Relaxed crystal structures

Rb2Pb2O3 (R-3m), relaxed in r2SCAN+rVV10:
{"group": "R-3m", "cell": {"a": 6.277, "c": 14.657}, "sites": [["Rb", "3a", 0, 0, 0], ["Rb", "3b", 0, 0, 0.5], ["Pb", "6c", 0, 0, 0.245], ["O", "9d", 0.5, 0, 0.5]]}

Rb2Pb2O3 (R32), relaxed in r2SCAN+rVV10:
{"group": "R32", "cell": {"a": 6.279, "c": 14.648}, "sites": [["Rb", "3a", 0, 0, 0], ["Rb", "3b", 0, 0, 0.5], ["Pb", "6c", 0, 0, 0.2443], ["O", "9e", 0.4619, 0, 0.5]]}

Rb2Pb2O3 (P42/nnm), relaxed in r2SCAN+rVV10:
{"group": "P4_2/nnm", "origin": 1, "cell": {"a": 8.589, "c": 9.009}, "sites": [["Rb", "4g", 0, 0, 0.2124], ["Rb", "4d", 0, 0.5, 0.25], ["Pb", "8m", 0.2514, 0.2514, 0.012], ["O", "8i", 0.2658, 0, 0], ["O", "4e", 0.25, 0.25, 0.25]]}
